Relaxed structures from a DFT study of C2H4 adsorbed on Al-terminated RuAl(100)

They can include metastable forms and reference structures, such as a clean host or a free molecule. Learned potentials proposed many of the starting structures, and made any amorphous part.

A slab (Al48C2H4Ru36), relaxed in rev-vdW-DF2 with the first 48 atoms held:
90
Lattice="10.7907 0 0 -4.1503 9.9606 0 0 0 25" pbc="T T F"
Al 0 0 6
Al 4.15 0.83 6
Al 8.3 1.66 6
Al 1.66 2.49 6
Al 5.81 3.32 6
Al -0.83 4.15 6
Al 3.32 4.98 6
Al 7.471 5.81 6
Al 0.83 6.64 6
Al 4.98 7.471 6
Al -1.66 8.3 6
Al 2.49 9.131 6
Ru 2.075 0.415 7.496
Ru 6.225 1.245 7.496
Ru -0.415 2.075 7.496
Ru 3.735 2.905 7.496
Ru 7.886 3.735 7.496
Ru 1.245 4.565 7.496
Ru 5.395 5.395 7.496
Ru -1.245 6.225 7.496
Ru 2.905 7.056 7.496
Ru 7.055 7.886 7.496
Ru 0.415 8.716 7.496
Ru 4.565 9.546 7.496
Al 0 0 8.993
Al 4.15 0.83 8.993
Al 8.3 1.66 8.993
Al 1.66 2.49 8.993
Al 5.81 3.32 8.993
Al -0.83 4.15 8.993
Al 3.32 4.98 8.993
Al 7.471 5.81 8.993
Al 0.83 6.64 8.993
Al 4.98 7.471 8.993
Al -1.66 8.3 8.993
Al 2.49 9.131 8.993
Ru 2.075 0.415 10.489
Ru 6.225 1.245 10.489
Ru -0.415 2.075 10.489
Ru 3.735 2.905 10.489
Ru 7.886 3.735 10.489
Ru 1.245 4.565 10.489
Ru 5.395 5.395 10.489
Ru -1.245 6.225 10.489
Ru 2.905 7.056 10.489
Ru 7.055 7.886 10.489
Ru 0.415 8.716 10.489
Ru 4.565 9.546 10.489
Al 4.153 0.831 11.972
Al 8.298 1.66 11.972
Al 1.665 2.498 11.987
Al 5.798 3.316 11.974
Al -0.831 4.154 11.972
Al 3.316 4.975 11.974
Al 7.47 5.824 11.975
Al 0.831 6.627 11.975
Al 4.984 7.475 11.974
Al -1.659 8.297 11.972
Al 2.503 9.134 11.974
Al 6.635 9.953 11.987
Ru 2.055 0.427 13.49
Ru 6.225 1.245 13.531
Ru -0.395 2.063 13.489
Ru 3.705 2.897 13.546
Ru 7.871 3.745 13.525
Ru 1.248 4.535 13.547
Ru 5.392 5.398 13.523
Ru -1.245 6.225 13.533
Ru 2.909 7.053 13.523
Ru 7.052 7.916 13.547
Ru 0.429 8.706 13.525
Ru 4.595 9.554 13.546
Al 4.118 0.818 14.774
Al 8.333 1.672 14.774
Al 5.784 3.315 14.792
Al -0.829 4.115 14.779
Al 3.316 4.973 14.803
Al 7.466 5.835 14.792
Al 0.835 6.616 14.792
Al 4.984 7.477 14.803
Al -1.662 8.336 14.779
Al 2.516 9.136 14.792
Al 0.029 0.038 15.081
Al 1.631 2.452 15.081
C 0.309 0.667 16.988
C 1.349 1.825 16.989
H 10.119 1.044 17.338
H 2.329 1.448 17.34
H 1.071 2.632 17.689
H -3.564 9.821 17.691

A slab (Al48C2H4Ru36), relaxed in rev-vdW-DF2 with the first 48 atoms held:
90
Lattice="10.7907 0 0 -4.1503 9.9606 0 0 0 25" pbc="T T F"
Al 0 0 6
Al 4.15 0.83 6
Al 8.3 1.66 6
Al 1.66 2.49 6
Al 5.81 3.32 6
Al -0.83 4.15 6
Al 3.32 4.98 6
Al 7.471 5.81 6
Al 0.83 6.64 6
Al 4.98 7.471 6
Al -1.66 8.3 6
Al 2.49 9.131 6
Ru 2.075 0.415 7.496
Ru 6.225 1.245 7.496
Ru -0.415 2.075 7.496
Ru 3.735 2.905 7.496
Ru 7.886 3.735 7.496
Ru 1.245 4.565 7.496
Ru 5.395 5.395 7.496
Ru -1.245 6.225 7.496
Ru 2.905 7.056 7.496
Ru 7.055 7.886 7.496
Ru 0.415 8.716 7.496
Ru 4.565 9.546 7.496
Al 0 0 8.993
Al 4.15 0.83 8.993
Al 8.3 1.66 8.993
Al 1.66 2.49 8.993
Al 5.81 3.32 8.993
Al -0.83 4.15 8.993
Al 3.32 4.98 8.993
Al 7.471 5.81 8.993
Al 0.83 6.64 8.993
Al 4.98 7.471 8.993
Al -1.66 8.3 8.993
Al 2.49 9.131 8.993
Ru 2.075 0.415 10.489
Ru 6.225 1.245 10.489
Ru -0.415 2.075 10.489
Ru 3.735 2.905 10.489
Ru 7.886 3.735 10.489
Ru 1.245 4.565 10.489
Ru 5.395 5.395 10.489
Ru -1.245 6.225 10.489
Ru 2.905 7.056 10.489
Ru 7.055 7.886 10.489
Ru 0.415 8.716 10.489
Ru 4.565 9.546 10.489
Al -0.001 0 11.965
Al 4.152 0.822 11.968
Al 8.3 1.66 11.966
Al 1.658 2.498 11.967
Al 5.811 3.32 11.965
Al -0.828 4.154 11.97
Al 3.319 4.981 11.968
Al 7.479 5.812 11.968
Al 0.83 6.64 11.976
Al 4.972 7.469 11.968
Al -1.659 8.3 11.968
Al 2.488 9.127 11.97
Ru 2.072 0.422 13.524
Ru 6.226 1.246 13.529
Ru -0.416 2.074 13.529
Ru 3.739 2.898 13.523
Ru 7.885 3.734 13.529
Ru 1.247 4.579 13.54
Ru 5.4 5.394 13.525
Ru -1.232 6.232 13.544
Ru 2.892 7.049 13.545
Ru 7.051 7.886 13.525
Ru 0.414 8.701 13.542
Ru 4.566 9.546 13.529
Al 0.001 0 14.792
Al 4.151 0.818 14.787
Al 8.3 1.66 14.795
Al 1.66 2.502 14.787
Al 5.809 3.32 14.792
Al -0.829 4.15 14.784
Al 3.328 4.969 14.784
Al 7.477 5.813 14.785
Al 4.973 7.468 14.785
Al -1.668 8.311 14.785
Al 2.489 9.131 14.785
Al 0.83 6.639 14.892
H 0.445 5.117 17.536
C 0.299 6.198 17.503
H -0.731 6.556 17.537
H 2.379 6.691 17.536
C 1.35 7.05 17.504
H 1.204 8.131 17.543
